Relaxed structures: Mn2Co3Zn

In Mn2Co3Zn, every Co atom was replaced by Fe, Ni, Ru or Pt. Each began in the structure of Mn2Co3Zn, and the atoms and the lattice relaxed within its symmetry.

Mn2Co3Zn (P-3m1), spin-polarized, relaxed in r2SCAN (VASP):
{"group": "P-3m1", "cell": {"a": 4.061, "c": 9.95}, "sites": [["Co", "2c", 0, 0, 0.2465], ["Co", "2d", "1/3", "2/3", 0.4156], ["Co", "2d", "1/3", "2/3", 0.9152], ["Mn", "1a", 0, 0, 0], ["Mn", "1b", 0, 0, 0.5], ["Mn", "2d", "1/3", "2/3", 0.1671], ["Zn", "2d", "1/3", "2/3", 0.666]]}

Mn2Co3Zn (P-3m1), spin-polarized, relaxed in BEEF-vdW (VASP):
{"group": "P-3m1", "cell": {"a": 4.041, "c": 9.889}, "sites": [["Co", "2c", 0, 0, 0.2426], ["Co", "2d", "1/3", "2/3", 0.4177], ["Co", "2d", "1/3", "2/3", 0.9218], ["Mn", "1a", 0, 0, 0], ["Mn", "1b", 0, 0, 0.5], ["Mn", "2d", "1/3", "2/3", 0.1707], ["Zn", "2d", "1/3", "2/3", 0.6686]]}

Mn2Ni3Zn (P-3m1), spin-polarized, relaxed in PBEsol (VASP):
{"group": "P-3m1", "cell": {"a": 4.034, "c": 9.902}, "sites": [["Mn", "1a", 0, 0, 0], ["Mn", "1b", 0, 0, 0.5], ["Mn", "2d", "1/3", "2/3", 0.1703], ["Ni", "2c", 0, 0, 0.2483], ["Ni", "2d", "1/3", "2/3", 0.4188], ["Ni", "2d", "1/3", "2/3", 0.9199], ["Zn", "2d", "1/3", "2/3", 0.6674]]}

Mn2Ni3Zn (P-3m1), spin-polarized, relaxed in BEEF-vdW (VASP):
{"group": "P-3m1", "cell": {"a": 4.13, "c": 10.121}, "sites": [["Mn", "1a", 0, 0, 0], ["Mn", "1b", 0, 0, 0.5], ["Mn", "2d", "1/3", "2/3", 0.1698], ["Ni", "2c", 0, 0, 0.2485], ["Ni", "2d", "1/3", "2/3", 0.4185], ["Ni", "2d", "1/3", "2/3", 0.9196], ["Zn", "2d", "1/3", "2/3", 0.6671]]}

Mn2Ru3Zn (P-3m1), spin-polarized, relaxed in PBEsol (VASP):
{"group": "P-3m1", "cell": {"a": 4.162, "c": 10.23}, "sites": [["Mn", "1a", 0, 0, 0], ["Mn", "1b", 0, 0, 0.5], ["Mn", "2d", "1/3", "2/3", 0.1734], ["Ru", "2c", 0, 0, 0.2427], ["Ru", "2d", "1/3", "2/3", 0.4172], ["Ru", "2d", "1/3", "2/3", 0.9229], ["Zn", "2d", "1/3", "2/3", 0.669]]}

Mn2Ru3Zn (P-3m1), spin-polarized, relaxed in BEEF-vdW (VASP):
{"group": "P-3m1", "cell": {"a": 4.242, "c": 10.412}, "sites": [["Mn", "1a", 0, 0, 0], ["Mn", "1b", 0, 0, 0.5], ["Mn", "2d", "1/3", "2/3", 0.172], ["Ru", "2c", 0, 0, 0.2432], ["Ru", "2d", "1/3", "2/3", 0.417], ["Ru", "2d", "1/3", "2/3", 0.9219], ["Zn", "2d", "1/3", "2/3", 0.6687]]}

Mn2Pt3Zn (P-3m1), spin-polarized, not the ground state, unstable to distortion according to a learned potential, relaxed in PBEsol (VASP):
{"group": "P-3m1", "cell": {"a": 4.321, "c": 10.59}, "sites": [["Mn", "1a", 0, 0, 0], ["Mn", "1b", 0, 0, 0.5], ["Mn", "2d", "1/3", "2/3", 0.1693], ["Pt", "2c", 0, 0, 0.2502], ["Pt", "2d", "1/3", "2/3", 0.4187], ["Pt", "2d", "1/3", "2/3", 0.9187], ["Zn", "2d", "1/3", "2/3", 0.6675]]}

Mn2Pt3Zn (P-3m1), spin-polarized, not the ground state, unstable to distortion according to a learned potential, relaxed in BEEF-vdW (VASP):
{"group": "P-3m1", "cell": {"a": 4.421, "c": 10.816}, "sites": [["Mn", "1a", 0, 0, 0], ["Mn", "1b", 0, 0, 0.5], ["Mn", "2d", "1/3", "2/3", 0.169], ["Pt", "2c", 0, 0, 0.2501], ["Pt", "2d", "1/3", "2/3", 0.4185], ["Pt", "2d", "1/3", "2/3", 0.9182], ["Zn", "2d", "1/3", "2/3", 0.6675]]}

Mn2Pt3Zn (P-3m1), held on the lattice of Mn2Co3Zn, spin-polarized, relaxed in r2SCAN (VASP):
{"group": "P-3m1", "cell": {"a": 4.061, "c": 9.951}, "sites": [["Mn", "1a", 0, 0, 0], ["Mn", "1b", 0, 0, 0.5], ["Mn", "2d", "1/3", "2/3", 0.1689], ["Pt", "2c", 0, 0, 0.2511], ["Pt", "2d", "1/3", "2/3", 0.418], ["Pt", "2d", "1/3", "2/3", 0.917], ["Zn", "2d", "1/3", "2/3", 0.6669]]}

Mn2Pt3Zn (P-3m1), held on the lattice of Mn2Co3Zn, spin-polarized, relaxed in PBEsol (VASP):
{"group": "P-3m1", "cell": {"a": 3.961, "c": 9.698}, "sites": [["Mn", "1a", 0, 0, 0], ["Mn", "1b", 0, 0, 0.5], ["Mn", "2d", "1/3", "2/3", 0.1566], ["Pt", "2c", 0, 0, 0.2509], ["Pt", "2d", "1/3", "2/3", 0.4123], ["Pt", "2d", "1/3", "2/3", 0.9065], ["Zn", "2d", "1/3", "2/3", 0.6609]]}

Mn2Pt3Zn (P-3m1), held on the lattice of Mn2Co3Zn, spin-polarized, relaxed in BEEF-vdW (VASP):
{"group": "P-3m1", "cell": {"a": 4.041, "c": 9.889}, "sites": [["Mn", "1a", 0, 0, 0], ["Mn", "1b", 0, 0, 0.5], ["Mn", "2d", "1/3", "2/3", 0.167], ["Pt", "2c", 0, 0, 0.2506], ["Pt", "2d", "1/3", "2/3", 0.4175], ["Pt", "2d", "1/3", "2/3", 0.9164], ["Zn", "2d", "1/3", "2/3", 0.6668]]}
